Relaxed surfaces of Na3W2O7 (Cmc21)

Miller indices refer to the conventional cell with roughly a = 19.9 Å, b = 5.4 Å, c = 5.4 Å. A slab's termination, or an adsorbate's site, needn't be the most stable one. Unless it was free, the lattice is the bulk crystal's, which may come from another functional.

A (100) slab (12 Na, 28 O and 8 W atoms), relaxed in r2SCAN+rVV10 with the first 20 atoms held:
48
Lattice="5.4246 0 0 0 5.4409 0 0 0 31.9878" pbc="T T F"
O 0.121 1.222 12.769
O 5.303 3.943 12.769
W 1.342 2.703 13.101
W 4.083 5.424 13.101
O 2.834 1.463 13.264
O 2.591 4.183 13.264
Na 1.343 0.078 14.87
O 1.03 2.663 14.887
Na 4.082 2.798 14.87
O 4.395 5.383 14.887
Na 4.055 0.078 17.118
O 3.742 2.663 17.101
Na 1.37 2.798 17.118
O 1.683 5.383 17.101
O 0.121 1.463 18.723
O 5.303 4.183 18.723
W 4.054 2.703 18.886
W 1.37 5.424 18.886
O 2.833 1.222 19.219
O 2.591 3.943 19.219
O 1.053 2.644 7.4
O 4.372 5.364 7.4
Na 1.292 0.117 7.451
Na 4.133 2.837 7.451
O 2.868 1.505 9.032
O 2.557 4.225 9.032
W 1.346 2.72 9.186
W 4.079 5.44 9.186
O 0.144 1.206 9.502
O 5.28 3.926 9.502
O 3.748 0.017 11.146
O 1.676 2.738 11.146
Na 4.072 2.607 11.153
Na 1.353 5.327 11.153
O 1.036 0.017 20.842
Na 1.359 2.607 20.835
O 4.389 2.738 20.842
Na 4.065 5.327 20.835
O 2.857 1.206 22.486
O 2.568 3.926 22.486
W 4.058 2.72 22.801
W 1.366 5.44 22.801
O 0.155 1.505 22.956
O 5.269 4.225 22.956
Na 4.004 0.117 24.537
Na 1.421 2.837 24.537
O 3.765 2.644 24.588
O 1.659 5.364 24.588
